Relaxed crystal structures

PaMn2Ge2 (I4/mmm), relaxed in r2SCAN:
{"group": "I4/mmm", "cell": {"a": 4.006, "c": 11.11}, "sites": [["Pa", "2a", 0, 0, 0], ["Mn", "4d", 0, 0.5, 0.25], ["Ge", "4e", 0, 0, 0.3863]]}

MgMn3Ge2 (P4mm), relaxed in r2SCAN:
{"group": "P4mm", "cell": {"a": 3.945, "c": 6.483}, "sites": [["Mn", "2c", 0.5, 0, 0], ["Mn", "1b", 0.5, 0.5, 0.3339], ["Mg", "1a", 0, 0, 0.66], ["Ge", "1a", 0, 0, 0.2501], ["Ge", "1b", 0.5, 0.5, 0.7467]]}

PmMn2Ge2 (I4/mmm), relaxed in r2SCAN:
{"group": "I4/mmm", "cell": {"a": 4.147, "c": 10.92}, "sites": [["Pm", "2a", 0, 0, 0], ["Mn", "4d", 0, 0.5, 0.25], ["Ge", "4e", 0, 0, 0.3825]]}
